Relaxed structures from a DFT study of these cases:
- the reaction O-H* + MoOCl4 → O-MoOCl3* + HCl at a full inhibitor layer of acetic acid (bound by AcOH + OH* → C2H3O2* + H2O; 5.4 per nm²), less one molecule per cell, on amorphous Al2O3 with 7.2 OH per nm²
- MoOCl4 adsorbed on a full inhibitor layer of acetic acid (bound by AcOH + OH* → C2H3O2* + H2O; 5.4 per nm²), less one molecule per cell, on amorphous Al2O3 with 7.2 OH per nm²
- the reaction [C2H3O2]* + MoOCl4 → Cl* + [C2H3O2]MoOCl3* at a full inhibitor layer of acetic acid (bound by AcOH + OH* → C2H3O2* + H2O; 5.4 per nm²), less one molecule per cell, on amorphous Al2O3 with 7.2 OH per nm²
- the reaction O-H* + MoOCl4 → O-MoOCl3* + HCl at a full inhibitor layer of acetic acid (bound by AcOH + OH* → C2H3O2* + H2O; 5.4 per nm²) on amorphous Al2O3 with 7.2 OH per nm²
- the reaction [C2H3O2]* + MoOCl4 → Cl* + [C2H3O2]MoOCl3* at a full inhibitor layer of acetic acid (bound by AcOH + OH* → C2H3O2* + H2O; 5.4 per nm²) on amorphous Al2O3 with 7.2 OH per nm²
- MoOCl4 adsorbed on a full inhibitor layer of acetic acid (bound by AcOH + OH* → C2H3O2* + H2O; 5.4 per nm²) on amorphous Al2O3 with 7.2 OH per nm²

They can include metastable forms and reference structures, such as a clean host or a free molecule. Learned potentials proposed many of the starting structures, and made any amorphous part.

A slab (Al36C12Cl4H26MoO68), relaxed in r2SCAN+rVV10 with the first 52 atoms held:
147
Lattice="10.3634 0 0 -0.0736 10.699 0 0 0 30" pbc="T T F"
H 0.559 4.656 6
H 9.607 0.713 6.199
H 5.632 10.403 6.731
O 0.467 5.129 6.829
O 9.748 10.666 6.761
H 9.216 6.821 7.071
O 5.081 10.394 7.52
H 5.85 3.325 7.611
H 1.074 0.032 7.696
O 8.667 6.339 7.703
O 9.895 2.857 7.856
O 7.309 9.059 7.923
O 7.394 1.112 8.008
O 5.21 2.731 8.013
O 2.407 3.369 8.13
Al 9.449 4.684 8.081
Al 1.776 5.05 8.104
O 2.843 6.349 8.106
Al 8.641 10.293 8.097
O 1.708 0.529 8.281
Al 1.059 2.227 8.485
Al 5.694 1.061 8.626
O 7.882 4.029 8.639
O 9.609 8.793 8.656
Al 8.473 2.212 8.85
Al 5.698 9.097 8.78
Al 8.071 7.672 8.858
O 3.776 9.044 9.201
Al 3.864 3.176 9.336
O 0.419 4.942 9.326
O 9.387 0.712 9.424
Al 3.141 7.388 9.432
O 4.031 1.361 9.509
O 6.329 7.542 9.528
Al 2.936 10.63 9.5
O 5.972 10.427 9.972
Al 6.879 4.149 10.114
O 0.801 2.328 10.245
O 5.134 4.168 10.174
Al 10.305 8.272 10.16
O 1.593 7.613 10.329
O 9.011 7.104 10.36
O 7.605 2.534 10.503
O 2.728 4.054 10.619
Al 0.226 0.58 10.739
O 4.096 6.629 10.674
Al 0.954 4.024 10.781
O 1.936 10.629 10.955
O 7.274 5.504 11.122
Al 5.875 6.843 11.183
O 9.971 9.604 11.252
Al 4.009 4.947 11.604
Al 5.903 10.135 11.621
Al 8.889 5.907 11.675
O 10.045 4.529 11.916
Al 8.069 1.895 12.085
Al 2.004 7.326 12.114
O 6.409 8.486 12.117
O 9.742 1.3 12.227
O 6.911 0.633 12.521
O 4.458 10.618 12.55
O 2.438 5.671 12.557
O 5.285 5.934 12.631
Al 2.578 10.473 12.678
O 0.351 7.51 12.77
O 4.413 3.646 12.899
Al 10.077 9.154 12.932
O 2.9 8.614 13.016
O 7.703 3.248 13.152
O 2.351 1.489 13.305
O 8.594 5.936 13.419
O 0.887 10.268 13.558
Al 0.451 1.289 13.696
Al 6.056 3.559 13.698
Al 9.5 4.328 13.791
Al 5.635 0.472 13.904
Al 6.949 8.581 13.855
O 8.719 8.594 13.916
Al 3.558 2.519 14.061
O 0.177 2.93 14.266
Al 2.128 5.395 14.283
Al 5.09 6.168 14.345
O 5.328 2.077 14.46
Al 9.678 6.978 14.45
O 0.433 5.538 14.612
O 5.474 7.878 14.565
Al 3.672 8.353 14.642
O 6.759 10.138 14.738
O 3.413 6.508 14.839
O 2.735 3.843 14.967
O 6.106 4.86 14.95
O 4.136 10.276 15.042
O 9.461 0.927 15.188
O 8.693 3.995 15.5
O 0.426 8.042 15.521
H 2.205 3.527 15.723
Al 8.118 0.001 15.782
O 8.403 6.712 15.813
O 3.309 1.416 15.892
Al 9.704 2.596 15.877
Al 7.529 5.173 15.994
O 2.49 8.658 15.975
C 3.826 0.314 16.08
C 1.38 8.139 16.323
H 0.91 0.033 16.747
H 8.536 7.153 16.691
O 7.085 1.117 16.794
O 0.862 2.64 16.887
O 8.466 9.492 16.969
O 5.7 6.743 17.183
C 4.136 10.551 17.439
H 5.268 0.124 17.51
O 8.743 2.368 17.544
C 7.569 1.942 17.649
H 4.056 9.474 17.553
O 7.053 5.062 17.701
H 1.528 6.568 17.655
C 1.276 7.634 17.712
C 0.865 0.402 17.769
C 1.195 1.858 17.853
C 6.202 6.011 18.034
H 10.2 0.284 18.113
Cl 3.248 4.667 18.066
H 0.268 7.702 18.105
C 8.23 8.901 18.105
H 3.67 0.399 18.209
H 5.805 2.852 18.349
O 8.473 7.71 18.257
H 2.015 8.098 18.362
H 1.432 10.53 18.436
C 6.69 2.367 18.769
O 1.766 2.256 18.881
H 6.625 9.953 19.003
Cl 0.097 4.771 19.111
C 7.666 9.716 19.232
H 6.336 1.495 19.318
H 7.204 3.06 19.426
H 8.205 10.656 19.355
C 5.94 6.136 19.5
H 5.174 6.884 19.692
H 5.623 5.174 19.906
Mo 2.106 4.119 20.043
H 6.875 6.41 19.991
H 7.702 9.145 20.156
Cl 3.997 2.946 20.739
O 2.446 5.557 20.805
Cl 0.924 3.023 21.696

A slab (Al36C12Cl4H26MoO68), relaxed in r2SCAN+rVV10 with the first 52 atoms held:
147
Lattice="10.3634 0 0 -0.0736 10.699 0 0 0 30" pbc="T T F"
H 0.559 4.656 6
H 9.607 0.713 6.199
H 5.632 10.403 6.731
O 0.467 5.129 6.829
O 9.748 10.666 6.761
H 9.216 6.821 7.071
O 5.081 10.394 7.52
H 5.85 3.325 7.611
H 1.074 0.032 7.696
O 8.667 6.339 7.703
O 9.895 2.857 7.856
O 7.309 9.059 7.923
O 7.394 1.112 8.008
O 5.21 2.731 8.013
O 2.407 3.369 8.13
Al 9.449 4.684 8.081
Al 1.776 5.05 8.104
O 2.843 6.349 8.106
Al 8.641 10.293 8.097
O 1.708 0.529 8.281
Al 1.059 2.227 8.485
Al 5.694 1.061 8.626
O 7.882 4.029 8.639
O 9.609 8.793 8.656
Al 8.473 2.212 8.85
Al 5.698 9.097 8.78
Al 8.071 7.672 8.858
O 3.776 9.044 9.201
Al 3.864 3.176 9.336
O 0.419 4.942 9.326
O 9.387 0.712 9.424
Al 3.141 7.388 9.432
O 4.031 1.361 9.509
O 6.329 7.542 9.528
Al 2.936 10.63 9.5
O 5.972 10.427 9.972
Al 6.879 4.149 10.114
O 0.801 2.328 10.245
O 5.134 4.168 10.174
Al 10.305 8.272 10.16
O 1.593 7.613 10.329
O 9.011 7.104 10.36
O 7.605 2.534 10.503
O 2.728 4.054 10.619
Al 0.226 0.58 10.739
O 4.096 6.629 10.674
Al 0.954 4.024 10.781
O 1.936 10.629 10.955
O 7.274 5.504 11.122
Al 5.875 6.843 11.183
O 9.971 9.604 11.252
Al 4.009 4.947 11.604
Al 5.893 10.156 11.626
Al 8.891 5.903 11.667
O 10.043 4.532 11.906
Al 8.078 1.902 12.088
Al 2.011 7.334 12.122
O 6.398 8.501 12.116
O 9.742 1.291 12.23
O 6.917 0.642 12.524
O 2.445 5.674 12.56
O 5.279 5.942 12.631
O 4.465 10.639 12.578
Al 2.579 10.494 12.68
O 0.354 7.518 12.774
O 4.446 3.614 12.853
Al 10.079 9.162 12.937
O 2.904 8.629 13.027
O 7.718 3.261 13.151
O 2.352 1.512 13.301
O 8.597 5.936 13.409
O 0.894 10.277 13.548
Al 0.457 1.294 13.711
Al 6.063 3.57 13.689
Al 9.483 4.319 13.782
Al 6.94 8.616 13.844
Al 5.664 0.496 13.926
O 8.712 8.587 13.921
Al 3.568 2.533 14.075
O 0.15 2.933 14.237
Al 2.139 5.389 14.287
Al 5.079 6.185 14.341
Al 9.681 6.968 14.427
O 5.357 2.099 14.485
O 0.441 5.547 14.611
O 5.487 7.891 14.582
Al 3.674 8.382 14.661
O 3.406 6.548 14.836
O 6.793 10.167 14.757
O 6.106 4.881 14.939
O 2.876 3.919 14.971
O 4.146 10.275 15.078
O 9.505 0.923 15.244
O 8.704 4.029 15.505
O 0.412 8.082 15.475
O 3.296 1.45 15.824
Al 8.118 10.636 15.831
Al 9.731 2.622 15.897
O 8.404 6.7 15.855
H 2.775 3.844 15.976
Al 7.51 5.165 16.01
O 2.466 8.647 16.007
C 3.746 0.331 16.061
C 1.392 8.007 16.246
H 8.225 7.521 16.356
O 0.878 2.809 16.807
O 8.369 9.188 16.867
O 7.24 0.931 17.023
O 5.619 6.603 17.192
H 0.543 6.446 17.427
O 8.788 2.436 17.546
C 1.333 7.191 17.495
H 4.217 9.561 17.54
C 3.805 10.562 17.469
O 2.648 3.856 17.576
O 6.919 4.876 17.684
H 2.3 6.718 17.673
C 7.748 1.803 17.814
C 1.604 3.216 17.778
H 4.544 0.576 17.961
C 5.92 5.683 17.955
H 2.834 10.615 17.964
C 8.813 9.28 18.114
H 1.128 7.866 18.332
H 8.974 7.181 18.52
O 9.399 10.26 18.535
H 5.986 2.167 18.945
H 7.432 7.89 18.944
H 4.386 4.658 18.952
C 8.508 8.068 18.953
C 7.056 2.04 19.112
H 0.942 1.81 19.238
C 1.151 2.879 19.17
C 5.156 5.394 19.208
H 0.202 3.385 19.361
H 7.464 2.914 19.607
H 4.654 6.293 19.559
H 7.202 1.153 19.733
O 5.777 9.622 19.742
H 1.892 3.181 19.906
H 5.799 4.977 19.982
H 8.861 8.214 19.97
Cl 2.93 8.672 20.627
Cl 3.862 0.968 21.041
Mo 4.923 9.678 21.155
Cl 5.476 7.733 22.229
Cl 6.427 0.034 22.602

A slab (Al36C12H26O67), relaxed in r2SCAN+rVV10 with the first 52 atoms held:
141
Lattice="10.3634 0 0 -0.0736 10.699 0 0 0 27.5" pbc="T T F"
H 0.559 4.656 6
H 9.607 0.713 6.199
H 5.632 10.403 6.731
O 0.467 5.129 6.829
O 9.748 10.666 6.761
H 9.216 6.821 7.071
O 5.081 10.394 7.52
H 5.85 3.325 7.611
H 1.074 0.032 7.696
O 8.667 6.339 7.703
O 9.895 2.857 7.856
O 7.309 9.059 7.923
O 7.394 1.112 8.008
O 5.21 2.731 8.013
O 2.407 3.369 8.13
Al 9.449 4.684 8.081
Al 1.776 5.05 8.104
O 2.843 6.349 8.106
Al 8.641 10.293 8.097
O 1.708 0.529 8.281
Al 1.059 2.227 8.485
Al 5.694 1.061 8.626
O 7.882 4.029 8.639
O 9.609 8.793 8.656
Al 8.473 2.212 8.85
Al 5.698 9.097 8.78
Al 8.071 7.672 8.858
O 3.776 9.044 9.201
Al 3.864 3.176 9.336
O 0.419 4.942 9.326
O 9.387 0.712 9.424
Al 3.141 7.388 9.432
O 4.031 1.361 9.509
O 6.329 7.542 9.528
Al 2.936 10.63 9.5
O 5.972 10.427 9.972
Al 6.879 4.149 10.114
O 0.801 2.328 10.245
O 5.134 4.168 10.174
Al 10.305 8.272 10.16
O 1.593 7.613 10.329
O 9.011 7.104 10.36
O 7.605 2.534 10.503
O 2.728 4.054 10.619
Al 0.226 0.58 10.739
O 4.096 6.629 10.674
Al 0.954 4.024 10.781
O 1.936 10.629 10.955
O 7.274 5.504 11.122
Al 5.875 6.843 11.183
O 9.971 9.604 11.252
Al 4.009 4.947 11.604
Al 5.905 10.137 11.624
Al 8.889 5.909 11.673
O 10.037 4.529 11.907
Al 8.075 1.891 12.082
Al 2.004 7.327 12.115
O 6.418 8.491 12.125
O 9.744 1.291 12.234
O 6.918 0.628 12.53
O 2.431 5.667 12.542
O 5.28 5.939 12.629
O 4.467 10.615 12.566
Al 2.581 10.472 12.68
O 0.346 7.506 12.765
O 4.417 3.636 12.888
Al 10.081 9.152 12.93
O 2.896 8.613 13.029
O 7.708 3.244 13.148
O 2.361 1.483 13.316
O 8.587 5.932 13.417
O 0.891 10.264 13.549
Al 0.463 1.286 13.706
Al 6.055 3.553 13.681
Al 9.495 4.318 13.774
Al 5.652 0.472 13.92
Al 6.956 8.598 13.865
O 8.726 8.594 13.924
Al 3.559 2.525 14.07
O 0.185 2.937 14.234
Al 2.128 5.381 14.264
Al 5.092 6.176 14.344
Al 9.675 6.969 14.443
O 5.332 2.078 14.471
O 0.432 5.535 14.597
O 5.479 7.889 14.569
Al 3.669 8.352 14.656
O 3.408 6.508 14.815
O 6.798 10.16 14.771
O 6.112 4.857 14.918
O 2.74 3.85 14.966
O 4.141 10.258 15.056
O 9.543 0.949 15.248
O 8.702 3.988 15.495
O 0.451 8.028 15.495
H 2.13 3.544 15.688
Al 8.192 0.006 15.803
O 8.386 6.702 15.819
O 3.302 1.396 15.899
Al 9.783 2.644 15.897
Al 7.526 5.157 15.961
O 2.5 8.606 16.035
C 3.796 0.286 16.084
C 1.415 7.98 16.286
H 8.507 7.144 16.699
O 0.954 2.98 16.78
O 7.177 1.075 16.893
O 8.609 9.471 16.944
O 5.466 6.599 17.081
H 2.029 6.321 17.412
C 1.364 7.183 17.546
H 4.493 9.522 17.464
C 3.977 10.478 17.467
O 8.818 2.41 17.567
O 6.906 4.992 17.626
C 7.665 1.934 17.706
H 0.36 6.842 17.776
C 1.577 2.732 17.919
C 5.882 5.771 17.889
H 4.647 0.54 17.972
H 0.811 0.716 18.036
H 3.033 10.386 18.001
C 8.422 8.911 18.101
O 2.497 3.423 18.308
O 8.524 7.698 18.253
H 1.78 7.764 18.369
H 5.846 2.68 18.478
C 1.082 1.539 18.701
C 6.811 2.344 18.859
H 4.49 4.743 19.098
H 7.032 10.113 19.131
H 0.182 1.835 19.241
C 5.222 5.548 19.216
C 8.07 9.8 19.259
H 8.69 10.696 19.271
H 1.838 1.228 19.418
H 7.279 3.144 19.419
H 6.627 1.481 19.5
H 4.686 6.443 19.522
H 5.946 5.25 19.972
H 8.165 9.256 20.194

A slab (Al36C12H26O67), relaxed in r2SCAN+rVV10 with the first 52 atoms held:
141
Lattice="10.3634 0 0 -0.0736 10.699 0 0 0 27.5" pbc="T T F"
H 0.559 4.656 6
H 9.607 0.713 6.199
H 5.632 10.403 6.731
O 0.467 5.129 6.829
O 9.748 10.666 6.761
H 9.216 6.821 7.071
O 5.081 10.394 7.52
H 5.85 3.325 7.611
H 1.074 0.032 7.696
O 8.667 6.339 7.703
O 9.895 2.857 7.856
O 7.309 9.059 7.923
O 7.394 1.112 8.008
O 5.21 2.731 8.013
O 2.407 3.369 8.13
Al 9.449 4.684 8.081
Al 1.776 5.05 8.104
O 2.843 6.349 8.106
Al 8.641 10.293 8.097
O 1.708 0.529 8.281
Al 1.059 2.227 8.485
Al 5.694 1.061 8.626
O 7.882 4.029 8.639
O 9.609 8.793 8.656
Al 8.473 2.212 8.85
Al 5.698 9.097 8.78
Al 8.071 7.672 8.858
O 3.776 9.044 9.201
Al 3.864 3.176 9.336
O 0.419 4.942 9.326
O 9.387 0.712 9.424
Al 3.141 7.388 9.432
O 4.031 1.361 9.509
O 6.329 7.542 9.528
Al 2.936 10.63 9.5
O 5.972 10.427 9.972
Al 6.879 4.149 10.114
O 0.801 2.328 10.245
O 5.134 4.168 10.174
Al 10.305 8.272 10.16
O 1.593 7.613 10.329
O 9.011 7.104 10.36
O 7.605 2.534 10.503
O 2.728 4.054 10.619
Al 0.226 0.58 10.739
O 4.096 6.629 10.674
Al 0.954 4.024 10.781
O 1.936 10.629 10.955
O 7.274 5.504 11.122
Al 5.875 6.843 11.183
O 9.971 9.604 11.252
Al 4.009 4.947 11.604
Al 5.891 10.151 11.624
Al 8.891 5.905 11.669
O 10.038 4.526 11.906
Al 8.073 1.896 12.085
Al 2.003 7.331 12.116
O 6.403 8.5 12.12
O 9.737 1.285 12.235
O 6.905 0.643 12.524
O 2.441 5.676 12.549
O 5.285 5.942 12.627
O 4.459 10.62 12.576
Al 2.575 10.474 12.685
O 0.338 7.504 12.755
O 4.428 3.641 12.895
Al 10.074 9.149 12.931
O 2.895 8.612 13.043
O 7.709 3.248 13.156
O 2.355 1.483 13.319
O 8.59 5.932 13.413
O 0.888 10.26 13.544
Al 0.451 1.276 13.717
Al 6.06 3.556 13.706
Al 9.481 4.312 13.78
Al 6.941 8.615 13.849
Al 5.65 0.482 13.926
O 8.714 8.586 13.936
Al 3.555 2.527 14.07
O 0.159 2.925 14.233
Al 2.135 5.385 14.27
Al 5.098 6.175 14.334
Al 9.686 6.957 14.428
O 5.33 2.084 14.486
O 0.437 5.536 14.597
O 5.491 7.883 14.589
Al 3.67 8.355 14.673
O 3.422 6.507 14.832
O 6.8 10.174 14.757
O 2.726 3.846 14.949
O 6.114 4.869 14.945
O 4.138 10.254 15.074
O 9.556 0.919 15.262
O 0.459 8.065 15.438
O 8.705 4.009 15.504
H 2.093 3.541 15.662
Al 8.147 10.636 15.809
O 3.296 1.403 15.897
Al 9.779 2.64 15.906
O 8.435 6.682 15.869
Al 7.521 5.155 16.018
C 3.785 0.294 16.095
O 2.5 8.586 16.064
H 8.225 7.51 16.345
C 1.388 7.998 16.272
O 0.972 3.032 16.738
O 8.352 9.179 16.85
O 7.304 0.969 16.994
O 5.731 6.587 17.17
C 1.241 7.224 17.539
H 4.383 9.503 17.503
C 3.962 10.504 17.484
O 8.895 2.414 17.57
H 2.017 6.452 17.569
H 0.263 6.754 17.598
O 6.955 4.825 17.697
C 7.835 1.799 17.814
H 4.738 0.512 17.933
C 1.581 3.067 17.912
C 5.989 5.672 17.958
O 2.436 3.902 18.147
C 8.728 9.279 18.117
H 3.036 10.542 18.058
H 1.406 7.887 18.391
H 0.842 1.103 18.454
H 8.547 7.17 18.53
O 9.338 10.241 18.546
C 1.18 2.026 18.92
H 6.111 2.362 18.897
H 4.403 4.749 18.992
C 8.293 8.13 18.983
C 7.126 2.02 19.107
H 7.203 8.156 19.062
C 5.218 5.446 19.218
H 0.335 2.41 19.495
H 7.064 1.068 19.637
H 2.008 1.851 19.605
H 4.77 6.378 19.556
H 7.643 2.761 19.708
H 5.847 5.009 19.992
H 8.741 8.212 19.969

A slab (Al36C12Cl4H26MoO68), relaxed in r2SCAN+rVV10 with the first 52 atoms held:
147
Lattice="10.3634 0 0 -0.0736 10.699 0 0 0 30" pbc="T T F"
H 0.559 4.656 6
H 9.607 0.713 6.199
H 5.632 10.403 6.731
O 0.467 5.129 6.829
O 9.748 10.666 6.761
H 9.216 6.821 7.071
O 5.081 10.394 7.52
H 5.85 3.325 7.611
H 1.074 0.032 7.696
O 8.667 6.339 7.703
O 9.895 2.857 7.856
O 7.309 9.059 7.923
O 7.394 1.112 8.008
O 5.21 2.731 8.013
O 2.407 3.369 8.13
Al 9.449 4.684 8.081
Al 1.776 5.05 8.104
O 2.843 6.349 8.106
Al 8.641 10.293 8.097
O 1.708 0.529 8.281
Al 1.059 2.227 8.485
Al 5.694 1.061 8.626
O 7.882 4.029 8.639
O 9.609 8.793 8.656
Al 8.473 2.212 8.85
Al 5.698 9.097 8.78
Al 8.071 7.672 8.858
O 3.776 9.044 9.201
Al 3.864 3.176 9.336
O 0.419 4.942 9.326
O 9.387 0.712 9.424
Al 3.141 7.388 9.432
O 4.031 1.361 9.509
O 6.329 7.542 9.528
Al 2.936 10.63 9.5
O 5.972 10.427 9.972
Al 6.879 4.149 10.114
O 0.801 2.328 10.245
O 5.134 4.168 10.174
Al 10.305 8.272 10.16
O 1.593 7.613 10.329
O 9.011 7.104 10.36
O 7.605 2.534 10.503
O 2.728 4.054 10.619
Al 0.226 0.58 10.739
O 4.096 6.629 10.674
Al 0.954 4.024 10.781
O 1.936 10.629 10.955
O 7.274 5.504 11.122
Al 5.875 6.843 11.183
O 9.971 9.604 11.252
Al 4.009 4.947 11.604
Al 5.909 10.159 11.634
Al 8.873 5.899 11.675
O 10.035 4.553 11.91
Al 8.084 1.901 12.094
Al 2.082 7.342 12.095
O 6.421 8.492 12.115
O 9.749 1.291 12.22
O 6.936 0.632 12.542
O 2.462 5.679 12.552
O 5.305 5.913 12.602
O 4.483 10.632 12.599
Al 2.593 10.489 12.683
O 0.436 7.583 12.779
O 4.404 3.644 12.908
Al 10.078 9.217 12.935
O 2.967 8.615 12.997
O 7.716 3.285 13.138
O 2.35 1.509 13.267
O 8.627 5.989 13.464
O 0.914 10.276 13.559
Al 0.45 1.304 13.712
Al 6.048 3.538 13.672
Al 9.464 4.323 13.82
Al 6.976 8.575 13.844
O 8.758 8.544 13.94
Al 5.676 0.446 13.97
Al 3.563 2.487 14.092
O 0.184 2.967 14.23
Al 2.18 5.342 14.274
Al 5.119 6.148 14.297
Al 9.898 6.997 14.256
O 5.365 2.07 14.456
O 0.477 5.52 14.562
O 5.523 7.835 14.569
Al 3.678 8.331 14.658
O 3.465 6.466 14.833
O 6.835 10.106 14.756
O 6.087 4.839 14.937
O 2.744 3.818 15.003
O 9.459 0.988 15.078
O 4.139 10.2 15.124
O 8.671 3.98 15.538
H 2.112 3.47 15.689
O 0.201 7.834 15.716
O 3.296 1.422 15.755
O 2.302 8.526 15.783
Al 8.159 10.678 15.797
Al 9.761 2.6 15.89
C 3.679 0.293 16.067
Al 7.273 4.687 16.248
C 1.29 8.005 16.335
O 7.15 1.068 16.783
O 0.9 2.957 16.784
O 7.752 6.156 17.08
O 0.677 10.349 17.069
O 8.864 9.846 17.179
O 6.274 3.796 17.431
C 3.613 10.585 17.485
O 8.867 2.224 17.562
Cl 6.063 8.528 17.561
H 3.551 9.513 17.612
C 7.762 1.643 17.749
H 2.035 6.599 17.675
C 1.431 7.513 17.726
C 10.036 10.146 17.727
H 4.666 0.2 17.865
H 2.897 0.42 18.009
H 3.997 2.758 18.039
C 1.064 2.989 18.117
C 5.36 4.405 18.126
H 10.159 4.744 18.181
H 0.471 7.287 18.178
O 5.373 5.633 18.323
H 1.992 8.219 18.333
O 1.67 2.133 18.718
C 4.29 3.562 18.711
Mo 7.286 6.907 18.685
C 0.503 4.199 18.803
H 3.441 4.177 18.993
O 8.689 7.724 19.047
H 6.118 1.489 19.074
C 7.202 1.521 19.116
H 1.327 4.866 19.067
C 10.06 10.253 19.227
H 7.538 0.557 19.506
H 10.349 0.595 19.475
H 4.676 3.115 19.631
H 0.528 9.667 19.619
H 0.033 3.901 19.738
H 9.139 9.925 19.696
H 7.554 2.316 19.766
Cl 7.784 5.033 19.983
H 4.02 6.809 20.591
Cl 6.037 7.651 20.582
Cl 2.787 6.448 20.815

A slab (Al36C12Cl3H25MoO68), relaxed in r2SCAN+rVV10 with the first 52 atoms held:
145
Lattice="10.3634 0 0 -0.0736 10.699 0 0 0 30" pbc="T T F"
H 0.559 4.656 6
H 9.607 0.713 6.199
H 5.632 10.403 6.731
O 0.467 5.129 6.829
O 9.748 10.666 6.761
H 9.216 6.821 7.071
O 5.081 10.394 7.52
H 5.85 3.325 7.611
H 1.074 0.032 7.696
O 8.667 6.339 7.703
O 9.895 2.857 7.856
O 7.309 9.059 7.923
O 7.394 1.112 8.008
O 5.21 2.731 8.013
O 2.407 3.369 8.13
Al 9.449 4.684 8.081
Al 1.776 5.05 8.104
O 2.843 6.349 8.106
Al 8.641 10.293 8.097
O 1.708 0.529 8.281
Al 1.059 2.227 8.485
Al 5.694 1.061 8.626
O 7.882 4.029 8.639
O 9.609 8.793 8.656
Al 8.473 2.212 8.85
Al 5.698 9.097 8.78
Al 8.071 7.672 8.858
O 3.776 9.044 9.201
Al 3.864 3.176 9.336
O 0.419 4.942 9.326
O 9.387 0.712 9.424
Al 3.141 7.388 9.432
O 4.031 1.361 9.509
O 6.329 7.542 9.528
Al 2.936 10.63 9.5
O 5.972 10.427 9.972
Al 6.879 4.149 10.114
O 0.801 2.328 10.245
O 5.134 4.168 10.174
Al 10.305 8.272 10.16
O 1.593 7.613 10.329
O 9.011 7.104 10.36
O 7.605 2.534 10.503
O 2.728 4.054 10.619
Al 0.226 0.58 10.739
O 4.096 6.629 10.674
Al 0.954 4.024 10.781
O 1.936 10.629 10.955
O 7.274 5.504 11.122
Al 5.875 6.843 11.183
O 9.971 9.604 11.252
Al 4.009 4.947 11.604
Al 5.908 10.16 11.634
Al 8.874 5.897 11.674
O 10.034 4.551 11.91
Al 8.083 1.902 12.094
Al 2.08 7.341 12.095
O 6.423 8.492 12.111
O 9.749 1.292 12.22
O 6.932 0.636 12.539
O 2.458 5.677 12.549
O 5.303 5.913 12.6
O 4.482 10.628 12.602
Al 2.59 10.488 12.686
O 0.43 7.581 12.772
O 4.404 3.645 12.912
Al 10.077 9.215 12.935
O 2.958 8.614 13.005
O 7.718 3.285 13.138
O 2.349 1.508 13.27
O 8.626 5.989 13.463
O 0.911 10.276 13.561
Al 0.447 1.304 13.716
Al 6.05 3.539 13.677
Al 9.458 4.32 13.822
Al 6.974 8.572 13.839
O 8.757 8.542 13.94
Al 5.676 0.446 13.971
Al 3.564 2.486 14.095
O 0.183 2.966 14.238
Al 2.178 5.341 14.271
Al 5.117 6.146 14.297
Al 9.898 6.995 14.251
O 5.365 2.069 14.459
O 0.476 5.52 14.563
O 5.516 7.836 14.557
Al 3.676 8.327 14.663
O 6.837 10.104 14.748
O 3.462 6.463 14.826
O 6.095 4.845 14.935
O 2.743 3.818 15.005
O 9.453 0.988 15.077
O 4.134 10.2 15.132
O 8.666 3.983 15.538
H 2.113 3.474 15.691
O 0.214 7.848 15.695
O 3.295 1.424 15.761
O 2.324 8.502 15.827
Al 8.166 10.66 15.794
Al 9.752 2.602 15.894
C 3.679 0.296 16.075
Al 7.267 4.683 16.261
C 1.285 8.005 16.345
O 7.155 1.032 16.792
O 0.878 2.982 16.806
O 0.705 10.381 17.03
O 7.764 6.121 17.144
O 8.903 9.833 17.169
O 6.267 3.72 17.392
Cl 6.103 8.55 17.464
C 3.624 10.597 17.496
O 8.858 2.215 17.561
H 3.559 9.525 17.633
H 1.862 6.539 17.695
C 1.362 7.513 17.744
C 10.075 10.16 17.699
C 7.765 1.613 17.755
H 4.682 0.209 17.864
H 2.914 0.438 18.023
C 5.314 4.359 18.005
O 5.259 5.602 18.028
H 3.978 2.692 18.095
C 1.027 3.022 18.137
H 10.162 4.816 18.163
H 0.373 7.383 18.178
H 1.986 8.162 18.353
O 1.642 2.18 18.75
C 4.296 3.537 18.702
Mo 7.161 6.893 18.698
C 0.421 4.216 18.824
H 3.447 4.149 18.985
H 6.139 1.489 19.101
C 7.224 1.462 19.126
H 1.224 4.837 19.228
O 8.518 7.72 19.195
C 10.107 10.273 19.2
H 10.234 0.638 19.44
H 7.513 0.463 19.466
H 4.746 3.147 19.619
H 0.663 9.832 19.581
H 10.197 3.876 19.675
H 9.247 9.818 19.678
H 7.624 2.211 19.802
Cl 7.577 4.975 19.987
Cl 5.661 7.492 20.396
